Relaxed point defects in Ba6Ge2O (P21/c)

Each is one defect in a periodic cell, named by the atoms that it adds and removes. Nearby atoms may have rearranged, and its site needn't be the most stable one. Unless it was free, the lattice is the bulk crystal's, which may come from another functional.

One Ba vacancy (Ba35Ge12O6, charge -2), loosely relaxed in r2SCAN:
53
Lattice="7.6115 8.1342 0.0059 7.6333 0 11.025 7.5897 -8.1342 -11.0132" pbc="T T T"
Ge 7.334 -4.455 -8.245
Ba 10.559 -3.851 -8.171
Ge 11.496 -0.633 -8.212
Ba 13.636 -2.567 -6.157
Ba 12.945 1.616 -6.199
Ba 5.971 -2.545 -6.045
O 11.435 -4.079 -5.543
O 11.397 4.083 -5.462
Ba 9.134 -5.563 -5.117
Ba 17.507 -1.548 -5.128
Ba 9.992 -1.644 -4.904
Ba 12.184 -4.405 -2.902
Ge 18.736 0.533 -2.885
Ba 12.203 3.838 -2.852
Ge 7.841 -3.495 -2.769
Ge 11.183 0.613 -2.751
Ge 15.408 -3.518 -2.735
Ba 14.384 -0.303 -2.627
Ba 6.826 -0.219 -2.618
Ba 16.673 2.376 -0.655
Ba 9.853 -1.466 -0.588
Ba 17.463 -1.462 -0.59
Ba 9.037 2.466 -0.578
Ba 16.527 -5.746 -0.474
Ba 2.223 -1.254 -0.242
O 7.653 0.004 -0.008
O 15.243 0.006 -0.003
Ba 6.237 -2.44 0.608
Ba 13.787 -2.405 0.579
Ba 5.432 1.49 0.589
Ba 13.015 1.463 0.578
Ba 6.332 5.799 0.732
Ba 13.181 -6.702 0.846
Ba 15.959 0.187 2.65
Ge 4.223 -0.675 2.75
Ba 8.396 0.204 2.655
Ge 11.628 -0.568 2.751
Ge 7.472 3.445 2.768
Ge 15.025 3.453 2.76
Ba 10.643 -3.828 2.908
Ba 10.697 4.293 2.884
Ba 5.255 1.614 4.839
Ba 12.833 1.63 4.92
Ba 13.65 5.51 4.958
O 11.41 4.051 5.503
Ba 9.212 2.596 6.115
Ba 16.84 2.575 6.097
Ba 10.009 -1.651 6.295
Ba 12.161 3.869 8.195
Ba 6.757 -0.297 8.34
Ge 15.419 4.616 8.313
Ge 11.243 0.623 8.353
O 7.538 0.057 10.766

One Ba vacancy (Ba35Ge12O6, charge -1, atomic moments summing to 0.3 μB), loosely relaxed in r2SCAN:
53
Lattice="7.6115 8.1342 0.0059 7.6333 0 11.025 7.5897 -8.1342 -11.0132" pbc="T T T"
Ge 7.337 -4.466 -8.22
Ba 10.561 -3.828 -8.191
Ge 11.497 -0.608 -8.146
Ba 13.596 -2.605 -6.125
Ba 12.887 1.688 -6.132
Ba 5.964 -2.539 -6.037
O 11.428 -4.085 -5.544
O 11.383 4.03 -5.49
Ba 17.558 -1.629 -5.215
Ba 9.196 -5.539 -5.139
Ba 9.99 -1.608 -4.903
Ba 12.174 -4.418 -2.887
Ge 18.675 0.511 -2.949
Ge 7.847 -3.523 -2.788
Ge 15.403 -3.473 -2.776
Ge 11.275 0.612 -2.76
Ba 12.194 3.857 -2.821
Ba 6.779 -0.244 -2.604
Ba 14.505 -0.245 -2.617
Ba 9.859 -1.452 -0.618
Ba 17.487 -1.456 -0.604
Ba 16.701 2.397 -0.623
Ba 9.027 2.458 -0.593
Ba 16.516 -5.741 -0.528
Ba 2.214 -1.248 -0.237
O 7.648 0.004 -0.015
O 15.23 -0.004 -0.03
Ba 6.242 -2.436 0.621
Ba 13.772 -2.421 0.581
Ba 5.418 1.496 0.593
Ba 13.016 1.466 0.56
Ba 6.327 5.792 0.735
Ba 13.212 -6.707 0.919
Ba 8.419 0.211 2.641
Ba 15.953 0.188 2.645
Ge 11.632 -0.555 2.748
Ge 4.207 -0.701 2.755
Ge 7.468 3.448 2.79
Ge 15.03 3.446 2.763
Ba 10.642 -3.798 2.902
Ba 10.713 4.243 2.856
Ba 5.253 1.587 4.84
Ba 12.833 1.633 4.927
Ba 13.683 5.504 4.955
O 11.412 4.094 5.526
Ba 9.207 2.585 6.106
Ba 16.812 2.567 6.116
Ba 9.994 -1.656 6.305
Ba 12.15 3.872 8.201
Ge 15.412 4.615 8.316
Ba 6.717 -0.309 8.354
Ge 11.219 0.628 8.355
O 7.524 0.052 10.773

One Ge vacancy (Ba36Ge11O6, charge +2, atomic moments summing to 0.5 μB), relaxed in r2SCAN:
53
Lattice="7.6115 8.1342 0.0059 7.6333 0 11.025 7.5897 -8.1342 -11.0132" pbc="T T T"
Ba 15.972 0.189 -8.44
Ge 7.36 -4.708 -8.302
Ge 11.634 -0.641 -8.249
Ba 10.549 -3.837 -8.125
Ba 12.848 1.742 -6.306
Ba 6.077 -2.583 -6.068
Ba 13.593 -2.626 -6.08
O 11.373 -4.041 -5.483
O 11.451 3.981 -5.507
Ba 9.188 -5.515 -4.902
Ba 17.599 -1.677 -4.903
Ba 10.15 -1.581 -4.808
Ba 12.293 -4.362 -2.856
Ba 12.217 3.766 -2.927
Ge 18.801 0.573 -2.786
Ge 7.811 -3.421 -2.743
Ge 15.504 -3.427 -2.75
Ba 6.735 -0.264 -2.636
Ba 14.362 -0.292 -2.515
Ba 9.934 -1.328 -0.708
Ba 16.591 -5.687 -0.617
Ba 17.459 -1.454 -0.572
Ba 16.626 2.437 -0.619
Ba 9.815 6.65 -0.611
Ba 8.841 2.455 -0.539
O 7.622 -0.006 -0.014
O 7.624 8.099 -0.005
O 15.21 -0.01 0.054
Ba 12.963 -6.732 0.54
Ba 6.292 -2.394 0.572
Ba 5.305 1.422 0.585
Ba 6.186 5.679 0.61
Ba 13.819 -2.457 0.653
Ba 13.111 1.507 0.805
Ba 8.45 0.245 2.643
Ge 3.987 -0.668 2.744
Ba 16.096 0.235 2.676
Ge 7.442 3.472 2.731
Ba 10.642 -3.775 2.834
Ge 11.653 -0.587 2.827
Ge 15.057 3.51 2.787
Ba 10.682 4.24 2.901
Ba 5.208 1.598 4.84
Ba 13.658 5.547 4.938
Ba 12.823 1.639 4.996
O 11.411 4.083 5.528
Ba 16.723 2.687 6.021
Ba 10.008 -1.615 6.128
Ba 9.171 2.595 6.091
Ba 12.18 3.832 8.177
Ge 11.183 0.608 8.269
Ge 15.419 4.653 8.267
Ba 6.825 -0.252 8.373

One Ge vacancy (Ba36Ge11O6, charge +1, atomic moments summing to 0.3 μB), loosely relaxed in r2SCAN:
53
Lattice="7.6115 8.1342 0.0059 7.6333 0 11.025 7.5897 -8.1342 -11.0132" pbc="T T T"
Ba 15.993 0.206 -8.392
Ge 7.34 -4.678 -8.311
Ge 11.626 -0.641 -8.25
Ba 10.558 -3.844 -8.133
Ba 12.88 1.699 -6.278
Ba 6.066 -2.586 -6.075
Ba 13.621 -2.615 -6.103
O 11.384 -4.061 -5.502
O 11.461 3.991 -5.488
Ba 9.182 -5.549 -4.887
Ba 17.582 -1.635 -4.885
Ba 10.098 -1.629 -4.843
Ba 12.276 -4.35 -2.881
Ba 12.254 3.786 -2.92
Ge 15.496 -3.468 -2.718
Ge 7.835 -3.426 -2.738
Ge 18.818 0.578 -2.749
Ba 14.359 -0.325 -2.584
Ba 6.725 -0.246 -2.614
Ba 9.894 -1.365 -0.731
Ba 16.601 -5.71 -0.594
Ba 17.455 -1.469 -0.568
Ba 16.624 2.432 -0.625
Ba 8.866 2.489 -0.562
Ba 9.824 6.632 -0.597
O 7.63 -0.011 -0.007
O 15.226 0.01 0.026
O 7.603 8.09 0.009
Ba 12.967 -6.713 0.545
Ba 6.262 -2.428 0.607
Ba 13.818 -2.407 0.619
Ba 5.323 1.436 0.579
Ba 6.183 5.69 0.618
Ba 13.094 1.528 0.777
Ba 8.439 0.233 2.628
Ge 4.002 -0.643 2.746
Ba 16.084 0.241 2.669
Ge 7.427 3.462 2.72
Ge 11.656 -0.575 2.818
Ge 15.071 3.495 2.795
Ba 10.665 -3.78 2.858
Ba 10.646 4.264 2.891
Ba 5.219 1.618 4.842
Ba 12.835 1.642 4.98
Ba 13.639 5.548 4.951
O 11.415 4.067 5.524
Ba 16.755 2.663 6.048
Ba 10.007 -1.617 6.144
Ba 9.174 2.609 6.089
Ba 12.16 3.85 8.173
Ge 11.173 0.614 8.265
Ge 15.401 4.654 8.252
Ba 6.838 -0.251 8.382

One O vacancy (Ba36Ge12O5, charge +2), relaxed in r2SCAN:
53
Lattice="7.6115 8.1342 0.0059 7.6333 0 11.025 7.5897 -8.1342 -11.0132" pbc="T T T"
Ge 7.384 -4.686 -8.32
Ge 11.627 -0.606 -8.263
Ba 15.988 0.209 -8.195
Ba 10.594 -3.825 -8.093
Ba 6.037 -2.618 -6.118
Ba 13.617 -2.613 -6.081
Ba 12.803 1.644 -6.128
O 3.795 -4.067 -5.508
O 11.395 -4.055 -5.487
Ba 9.186 -5.508 -4.894
Ba 17.629 -1.623 -4.855
Ba 9.994 -1.594 -4.845
Ba 12.204 -4.291 -2.882
Ba 12.206 3.843 -2.88
Ge 7.812 -3.468 -2.723
Ge 15.444 -3.455 -2.735
Ge 11.223 0.635 -2.715
Ge 18.828 0.63 -2.739
Ba 6.79 -0.243 -2.646
Ba 14.434 -0.233 -2.631
Ba 16.751 -5.565 -0.587
Ba 9.843 -1.454 -0.561
Ba 9.003 2.42 -0.583
Ba 16.592 2.433 -0.576
Ba 9.941 6.576 -0.564
Ba 17.463 -1.42 -0.549
O 7.617 0 0.009
O 15.216 0.002 0.007
Ba 12.892 -6.575 0.58
Ba 6.241 -2.432 0.592
Ba 13.831 -2.418 0.6
Ba 5.369 1.421 0.565
Ba 12.99 1.455 0.578
Ba 6.082 5.566 0.604
Ba 8.399 0.234 2.648
Ge 11.61 -0.634 2.733
Ba 16.044 0.244 2.662
Ge 15.021 3.47 2.738
Ge 4.004 -0.629 2.755
Ge 7.389 3.456 2.752
Ba 10.628 -3.842 2.897
Ba 10.628 4.292 2.898
Ba 5.204 1.624 4.871
Ba 12.84 1.596 4.861
Ba 13.647 5.509 4.91
O 11.437 4.055 5.504
Ba 10.031 -1.642 6.144
Ba 9.216 2.614 6.097
Ba 16.797 2.619 6.134
Ba 12.238 3.826 8.109
Ba 6.843 -0.209 8.211
Ge 11.207 0.607 8.28
Ge 15.45 4.687 8.335

One O vacancy (Ba36Ge12O5, charge +1, atomic moments summing to 0.2 μB), relaxed in r2SCAN:
53
Lattice="7.6115 8.1342 0.0059 7.6333 0 11.025 7.5897 -8.1342 -11.0132" pbc="T T T"
Ge 7.377 -4.674 -8.302
Ge 11.627 -0.624 -8.234
Ba 16.019 0.246 -8.212
Ba 10.589 -3.824 -8.1
Ba 6.029 -2.612 -6.108
Ba 13.624 -2.608 -6.072
Ba 12.802 1.639 -6.107
O 11.402 -4.055 -5.482
Ba 9.187 -5.513 -4.889
Ba 9.993 -1.605 -4.855
Ba 17.625 -1.621 -4.858
Ba 12.207 -4.296 -2.87
Ba 12.197 3.854 -2.864
Ge 15.44 -3.437 -2.755
Ge 7.811 -3.462 -2.725
Ge 11.207 0.634 -2.739
Ge 18.82 0.635 -2.738
Ba 6.781 -0.241 -2.64
Ba 14.416 -0.223 -2.63
Ba 16.729 -5.551 -0.616
Ba 9.847 -1.441 -0.579
Ba 17.46 -1.428 -0.57
Ba 9.005 2.416 -0.592
Ba 16.6 2.433 -0.572
Ba 9.951 6.628 -0.585
O 7.612 0 0.01
O 15.221 0.001 0.006
Ba 12.882 -6.627 0.601
Ba 6.233 -2.432 0.589
Ba 13.827 -2.415 0.608
Ba 5.373 1.429 0.586
Ba 12.986 1.442 0.595
Ba 6.104 5.552 0.632
Ba 8.416 0.224 2.647
Ba 16.053 0.242 2.656
Ge 15.022 3.463 2.741
Ge 4.014 -0.633 2.755
Ge 11.625 -0.632 2.755
Ge 7.394 3.438 2.772
Ba 10.636 -3.852 2.88
Ba 10.627 4.297 2.886
Ba 5.208 1.622 4.874
Ba 12.841 1.606 4.871
Ba 13.646 5.513 4.904
O 11.427 -4.066 5.517
O 11.431 4.056 5.498
Ba 10.031 -1.638 6.124
Ba 9.21 2.609 6.089
Ba 16.805 2.613 6.124
Ba 12.243 3.825 8.117
Ba 6.814 -0.246 8.229
Ge 11.206 0.625 8.25
Ge 15.455 4.675 8.318

One O vacancy (Ba36Ge12O5, charge +3, atomic moments summing to 0.3 μB), relaxed in r2SCAN:
53
Lattice="7.6115 8.1342 0.0059 7.6333 0 11.025 7.5897 -8.1342 -11.0132" pbc="T T T"
Ge 7.372 -4.676 -8.292
Ge 11.574 -0.616 -8.257
Ba 16.008 0.219 -8.201
Ba 10.592 -3.838 -8.102
Ba 5.99 -2.644 -6.087
Ba 13.642 -2.614 -6.088
Ba 12.806 1.609 -6.128
O 11.4 -4.018 -5.459
Ba 9.181 -5.507 -4.89
Ba 10.038 -1.654 -4.879
Ba 17.627 -1.624 -4.863
Ba 12.216 -4.304 -2.869
Ba 12.211 3.842 -2.87
Ge 11.196 0.623 -2.754
Ge 15.446 -3.45 -2.73
Ge 7.816 -3.422 -2.742
Ge 18.819 0.63 -2.739
Ba 6.854 -0.202 -2.597
Ba 14.428 -0.237 -2.626
Ba 16.754 -5.571 -0.595
Ba 9.856 -1.447 -0.559
Ba 17.468 -1.432 -0.561
Ba 9.003 2.442 -0.582
Ba 16.587 2.45 -0.598
Ba 9.952 6.585 -0.576
O 7.598 -0.007 -0.002
O 15.235 0.008 0.018
Ba 12.881 -6.584 0.592
Ba 6.246 -2.449 0.615
Ba 13.83 -2.441 0.598
Ba 5.365 1.433 0.578
Ba 12.977 1.448 0.576
Ba 6.079 5.572 0.611
Ba 8.406 0.238 2.642
Ba 15.98 0.203 2.614
Ge 7.387 3.451 2.747
Ge 4.013 -0.629 2.755
Ge 11.638 -0.622 2.771
Ge 15.017 3.424 2.758
Ba 10.623 -3.84 2.886
Ba 10.617 4.305 2.885
Ba 5.206 1.625 4.879
Ba 12.795 1.656 4.896
Ba 13.652 5.508 4.907
O 11.427 -4.066 5.517
O 11.433 4.019 5.475
Ba 10.027 -1.608 6.144
Ba 9.191 2.615 6.104
Ba 16.844 2.645 6.104
Ba 12.241 3.839 8.118
Ba 6.824 -0.218 8.217
Ge 11.26 0.617 8.274
Ge 15.461 4.677 8.308

One interstitial Ba atom (Ba37Ge12O6, charge +2), relaxed in r2SCAN:
55
Lattice="7.6115 8.1342 0.0059 7.6333 0 11.025 7.5897 -8.1342 -11.0132" pbc="T T T"
Ge 7.204 -4.825 -8.386
Ge 11.791 -0.598 -8.395
Ba 15.955 0.182 -8.419
Ba 11.731 -5.101 -8.2
Ba 9.477 -2.668 -7.594
Ba 13.586 -2.599 -6.155
Ba 12.828 1.586 -6.192
O 11.106 -3.834 -5.865
Ba 9.227 -5.591 -5.033
Ba 17.577 -1.669 -4.869
Ba 9.281 2.61 -4.898
Ba 10.198 -1.558 -4.549
Ba 12.288 -4.372 -2.863
Ge 7.898 -3.461 -2.86
Ba 12.264 3.886 -2.89
Ba 6.992 -0.257 -2.753
Ge 18.92 0.552 -2.783
Ge 15.461 -3.516 -2.741
Ba 14.427 -0.248 -2.651
Ge 11.271 0.743 -2.573
Ba 16.668 2.452 -0.763
Ba 2.316 -1.463 -0.621
Ba 17.485 -1.48 -0.58
Ba 9.065 2.501 -0.551
Ba 16.602 -5.665 -0.5
Ba 9.922 -1.438 -0.507
O 7.664 -0.087 -0.072
O 15.313 0.085 -0.068
O 0.105 -0.038 -0.045
Ba 5.449 1.228 0.219
Ba 13.014 -6.683 0.433
Ba 12.978 1.468 0.538
Ba 6.287 -2.492 0.551
Ba 13.801 -2.424 0.58
Ba 6.197 5.668 0.575
Ba 16.145 0.598 2.473
Ba 8.349 0.217 2.603
Ge 11.61 -0.609 2.738
Ge 7.485 3.434 2.742
Ge 15.05 3.559 2.729
Ba 10.669 -3.822 2.836
Ge 4.128 -0.476 2.753
Ba 10.738 4.407 2.868
Ba 13.598 -2.634 4.907
Ba 12.859 1.574 4.871
Ba 13.733 5.401 4.994
Ba 5.483 1.075 5.296
O 11.403 -4.025 5.497
O 11.47 3.984 5.473
Ba 9.237 2.593 6.034
Ba 10.026 -1.608 6.078
Ba 12.218 3.803 8.129
Ge 11.372 0.56 8.193
Ge 15.453 4.625 8.278
Ba 6.965 -0.295 8.434

One interstitial Ge atom (Ba36Ge13O6, charge -2), relaxed in r2SCAN:
55
Lattice="7.6115 8.1342 0.0059 7.6333 0 11.025 7.5897 -8.1342 -11.0132" pbc="T T T"
Ba 16.117 0.353 -8.439
Ge 7.217 -4.66 -8.235
Ba 10.411 -3.669 -8.079
Ge 11.505 -0.438 -8.107
Ba 5.98 -2.56 -6.053
Ba 13.636 -2.597 -6.061
Ba 12.89 1.665 -6.034
O 3.798 -4.07 -5.509
O 11.39 -4.011 -5.446
Ba 9.177 -5.522 -4.945
Ba 17.61 -1.683 -4.907
Ba 10.038 -1.587 -4.856
Ge 15.253 -3.428 -2.897
Ge 18.78 0.647 -2.85
Ba 12.098 -4.307 -2.847
Ba 12.146 3.894 -2.845
Ge 7.803 -3.504 -2.75
Ge 11.198 0.638 -2.694
Ba 6.881 -0.295 -2.615
Ba 14.412 -0.252 -2.635
Ba 16.478 -5.666 -0.791
Ba 2.244 -1.426 -0.64
Ba 17.497 -1.382 -0.611
Ba 8.98 2.435 -0.593
Ba 16.602 2.413 -0.631
Ba 9.883 -1.469 -0.531
O 7.696 -0.045 0.004
O 15.145 0.04 0.009
Ge 3.809 4.062 0.003
O 7.615 8.13 0.004
Ba 12.958 1.461 0.544
Ba 6.239 -2.42 0.645
Ba 13.86 -2.443 0.605
Ba 5.343 1.373 0.626
Ba 20.597 1.416 0.653
Ba 6.363 5.657 0.805
Ba 8.427 0.243 2.649
Ba 15.956 0.288 2.629
Ge 11.642 -0.643 2.709
Ge 15.036 3.497 2.766
Ba 10.694 -3.9 2.859
Ge 4.058 -0.656 2.862
Ge 7.589 3.42 2.911
Ba 10.745 4.299 2.861
Ba 12.803 1.579 4.871
Ba 5.23 1.673 4.918
Ba 13.663 5.516 4.959
O 11.451 4.003 5.461
Ba 9.951 -1.673 6.048
Ba 9.205 2.589 6.075
Ba 16.861 2.553 6.066
Ge 11.333 0.432 8.123
Ba 12.427 3.663 8.093
Ge 15.622 4.652 8.247
Ba 6.723 -0.362 8.455

One interstitial Ge atom (Ba36Ge13O6, charge +1, atomic moments summing to 0.2 μB), relaxed in r2SCAN:
55
Lattice="7.6115 8.1342 0.0059 7.6333 0 11.025 7.5897 -8.1342 -11.0132" pbc="T T T"
Ba 15.842 0.05 -8.395
Ge 7.088 -4.989 -8.253
Ba 11.208 -4.09 -8.207
Ge 11.984 -0.819 -8.199
Ba 12.635 1.639 -6.087
Ba 13.762 -2.711 -5.974
O 11.541 -4.116 -5.492
Ba 9.092 -5.365 -5.251
Ba 10.071 -1.719 -5.18
Ba 17.627 -1.653 -4.836
Ba 12.105 -4.314 -2.856
Ge 7.835 -3.417 -2.905
Ba 12.215 3.862 -2.916
Ge 11.205 0.613 -2.819
Ge 18.825 0.592 -2.789
Ge 15.412 -3.447 -2.658
Ba 6.937 -0.209 -2.67
Ba 14.437 -0.185 -2.618
Ba 16.531 2.432 -0.725
Ba 9.845 -1.403 -0.613
Ba 2.326 -1.34 -0.628
Ba 9.095 2.497 -0.595
Ba 17.402 -1.496 -0.462
Ba 16.459 -5.59 -0.295
O 15.228 0.109 -0.075
O 0.051 0.005 -0.023
O 7.594 -0.019 -0.047
Ba 5.448 1.42 0.471
Ba 6.339 5.73 0.471
Ba 6.221 -2.446 0.588
Ba 20.455 1.383 0.578
Ba 13.755 -2.319 0.663
Ba 13.001 1.509 0.663
Ba 16.269 0.295 2.55
Ba 8.329 0.291 2.647
Ge 3.989 -0.519 2.71
Ge 7.462 3.512 2.699
Ge 16.035 -2.847 2.786
Ge 11.492 -0.537 2.783
Ge 14.908 3.5 2.799
Ba 10.514 -3.782 2.872
Ba 10.68 4.349 2.865
Ba 13.6 -2.537 4.865
Ba 12.803 1.702 4.885
Ba 13.646 5.583 4.94
Ba 5.213 1.509 5.028
O 18.883 4.081 5.494
O 11.44 4.098 5.553
Ba 10.021 -1.586 6.113
Ba 16.755 2.671 6.124
Ba 9.223 2.602 6.168
Ge 11.343 0.665 8.224
Ba 12.192 3.865 8.155
Ge 15.428 4.715 8.29
Ba 6.861 -0.17 8.39

One interstitial O atom (Ba36Ge12O7, charge -2), relaxed in r2SCAN:
55
Lattice="7.6115 8.1342 0.0059 7.6333 0 11.025 7.5897 -8.1342 -11.0132" pbc="T T T"
O 10.352 -6.069 -9.633
Ba 8.769 -7.663 -8.513
Ba 10.469 -3.956 -8.295
Ge 11.565 -0.539 -8.295
Ge 7.164 -4.523 -8.198
Ba 13.587 -2.56 -6.156
Ba 12.876 1.638 -6.159
Ba 5.935 -2.53 -5.999
O 11.36 -3.999 -5.504
O 11.374 4.073 -5.466
Ba 9.16 -5.458 -4.937
Ba 9.991 -1.624 -4.949
Ba 17.672 -1.636 -4.901
Ba 9.206 2.555 -4.905
Ba 12.167 -4.234 -2.892
Ge 15.364 -3.373 -2.822
Ge 11.211 0.566 -2.752
Ge 18.807 0.69 -2.796
Ba 12.133 3.802 -2.831
Ge 7.767 -3.495 -2.73
Ba 14.453 -0.186 -2.67
Ba 6.808 -0.275 -2.539
Ba 16.671 -5.654 -0.689
Ba 9.858 -1.486 -0.55
Ba 17.511 -1.38 -0.635
Ba 16.628 2.448 -0.577
Ba 9.852 6.693 -0.562
Ba 8.927 2.406 -0.507
O 7.668 -0.118 0.037
O 15.23 0.032 -0.019
Ba 13.055 -6.613 0.617
Ba 13.825 -2.414 0.566
Ba 12.984 1.44 0.568
Ba 6.222 -2.455 0.671
Ba 5.083 1.474 0.74
Ba 6.264 5.784 0.713
Ba 16.002 0.191 2.622
Ge 11.545 -0.588 2.731
Ba 8.289 0.189 2.66
Ge 15.074 3.396 2.737
Ge 7.384 3.429 2.777
Ba 10.681 -3.845 2.891
Ba 10.656 4.199 2.896
Ge 4.287 -0.903 2.979
Ba 5.231 1.615 4.932
Ba 12.819 1.572 4.89
Ba 13.727 5.36 5.007
O 11.46 3.94 5.533
Ba 9.187 2.617 6.111
Ba 9.964 -1.644 6.168
Ba 12.377 3.749 8.148
Ge 11.257 0.563 8.245
Ge 15.573 4.654 8.34
Ba 6.781 -0.293 8.41
O 7.684 0.068 10.96

One interstitial O atom (Ba36Ge12O7, charge -1, atomic moments summing to 0.3 μB), relaxed in r2SCAN:
55
Lattice="7.6115 8.1342 0.0059 7.6333 0 11.025 7.5897 -8.1342 -11.0132" pbc="T T T"
O 10.394 -5.977 -9.669
Ba 8.795 -7.619 -8.51
Ge 11.567 -0.601 -8.31
Ge 7.166 -4.546 -8.212
Ba 10.452 -3.925 -8.215
Ba 13.58 -2.566 -6.16
Ba 12.862 1.617 -6.186
Ba 5.952 -2.551 -6.001
O 11.35 -4.018 -5.494
O 11.371 4.075 -5.466
Ba 9.167 -5.487 -4.889
Ba 9.974 -1.633 -4.912
Ba 17.655 -1.606 -4.938
Ba 9.195 2.568 -4.903
Ba 12.205 -4.251 -2.892
Ge 15.422 -3.378 -2.793
Ge 11.208 0.568 -2.759
Ge 18.834 0.654 -2.767
Ba 12.157 3.784 -2.841
Ge 7.775 -3.497 -2.72
Ba 14.439 -0.18 -2.673
Ba 6.795 -0.269 -2.532
Ba 16.597 -5.725 -0.653
Ba 9.866 -1.484 -0.556
Ba 17.448 -1.391 -0.631
Ba 16.636 2.459 -0.563
Ba 9.875 6.657 -0.579
Ba 8.914 2.413 -0.525
O 7.677 -0.113 0.037
O 15.24 0.037 -0.028
Ba 13.012 -6.651 0.618
Ba 13.812 -2.42 0.576
Ba 12.99 1.448 0.568
Ba 6.244 -2.461 0.668
Ba 6.27 5.816 0.662
Ba 5.1 1.454 0.751
Ba 8.319 0.21 2.649
Ba 16.002 0.189 2.628
Ge 11.561 -0.579 2.737
Ge 15.079 3.392 2.746
Ge 7.394 3.47 2.736
Ba 10.679 -3.827 2.897
Ba 10.686 4.186 2.89
Ge 4.273 -0.891 2.964
Ba 5.23 1.609 4.929
Ba 12.839 1.559 4.915
Ba 13.748 5.383 5.002
O 11.493 3.938 5.538
Ba 9.189 2.628 6.088
Ba 9.98 -1.64 6.169
Ba 12.255 3.81 8.13
Ge 11.234 0.6 8.254
Ge 15.485 4.66 8.329
Ba 6.813 -0.285 8.381
O 7.691 0.018 10.987

Ba in place of one Ge atom (Ba37Ge11O6, charge +2), relaxed in r2SCAN:
54
Lattice="7.6115 8.1342 0.0059 7.6333 0 11.025 7.5897 -8.1342 -11.0132" pbc="T T T"
Ge 7.366 -4.683 -8.358
Ba 15.915 0.155 -8.406
Ge 11.713 -0.703 -8.296
Ba 10.617 -3.939 -8.182
Ba 12.844 1.768 -6.329
Ba 13.562 -2.629 -6.011
O 11.34 -4.127 -5.538
Ba 9.945 -1.704 -5.091
Ba 17.639 -1.753 -4.971
Ba 9.077 -5.505 -4.942
Ba 12.391 4.308 -2.995
Ba 12.11 -4.262 -2.862
Ge 8.022 -3.223 -2.792
Ge 18.655 0.568 -2.791
Ge 15.45 -3.571 -2.729
Ba 6.911 -0.097 -2.595
Ba 14.979 -0.352 -2.547
Ba 11.521 0.828 -2.51
Ba 16.59 -5.766 -0.629
Ba 16.493 2.479 -0.646
Ba 9.732 6.589 -0.645
Ba 17.645 -1.521 -0.42
Ba 8.744 2.477 -0.37
Ba 9.727 -1.628 -0.346
O 15.349 -0.063 0.144
O 7.446 -0.017 0.107
Ba 12.959 -6.694 0.515
Ba 13.877 -2.391 0.492
Ba 6.115 -2.383 0.587
Ba 5.209 1.365 0.608
Ba 6.199 5.636 0.652
Ba 13.179 1.467 0.812
Ba 16.216 0.299 2.647
Ba 8.294 0.223 2.714
Ge 15.115 3.579 2.687
Ba 10.709 -3.729 2.837
Ge 3.93 -0.72 2.791
Ge 11.534 -0.53 2.828
Ge 7.403 3.444 2.788
Ba 10.64 4.147 2.877
Ba 13.671 -2.491 4.801
Ba 5.124 1.572 4.939
Ba 13.637 5.499 4.931
Ba 12.847 1.615 4.973
O 11.51 -3.961 5.439
O 11.416 3.993 5.5
Ba 16.76 2.85 5.911
Ba 9.958 -1.544 6.064
Ba 9.144 2.526 6.094
Ba 12.172 3.732 8.173
Ge 11.273 0.475 8.267
Ge 15.402 4.582 8.277
Ba 6.706 -0.32 8.376
O 15.214 8.069 10.984

Ba in place of one Ge atom (Ba37Ge11O6, charge -2), loosely relaxed in r2SCAN:
54
Lattice="7.6115 8.1342 0.0059 7.6333 0 11.025 7.5897 -8.1342 -11.0132" pbc="T T T"
Ge 7.418 -4.685 -8.373
Ba 15.949 0.193 -8.432
Ge 11.7 -0.671 -8.342
Ba 10.631 -3.848 -8.148
Ba 12.833 1.661 -6.277
Ba 6.14 -2.628 -6.121
Ba 13.608 -2.575 -6.075
O 11.419 -4.12 -5.54
Ba 9.198 -5.575 -4.95
Ba 17.618 -1.656 -4.937
Ba 10.024 -1.623 -4.88
Ba 12.37 3.899 -2.955
Ba 12.186 -4.208 -2.85
Ge 15.487 -3.558 -2.763
Ge 7.933 -3.421 -2.828
Ge 18.754 0.578 -2.778
Ba 14.592 -0.34 -2.667
Ba 6.801 -0.31 -2.601
Ba 11.3 0.643 -2.094
Ba 16.498 2.375 -0.652
Ba 9.734 6.592 -0.706
Ba 16.591 -5.714 -0.596
Ba 8.698 2.412 -0.623
Ba 17.518 -1.497 -0.536
Ba 9.73 -1.768 -0.365
O 7.373 -0.081 0.072
O 15.353 -0.062 0.153
Ba 12.947 -6.651 0.504
Ba 6.082 -2.399 0.622
Ba 13.857 -2.33 0.587
Ba 5.225 1.398 0.593
Ba 6.189 5.687 0.584
Ba 13.078 1.447 0.8
Ba 8.469 0.259 2.545
Ba 16.181 0.292 2.693
Ge 7.373 3.453 2.701
Ge 15.055 3.57 2.707
Ge 3.946 -0.66 2.808
Ba 10.671 -3.756 2.876
Ba 10.598 4.209 2.851
Ge 11.684 -0.584 2.957
Ba 5.236 1.653 4.872
Ba 13.637 5.577 4.929
Ba 12.944 1.699 4.955
O 11.516 -4.007 5.468
O 11.426 4.044 5.471
Ba 16.772 2.86 6.007
Ba 10.116 -1.542 6.083
Ba 9.214 2.553 6.062
Ba 12.151 3.84 8.159
Ge 15.342 4.753 8.218
Ba 6.779 -0.177 8.345
Ge 11.208 0.631 8.292
O 15.211 8.102 10.968
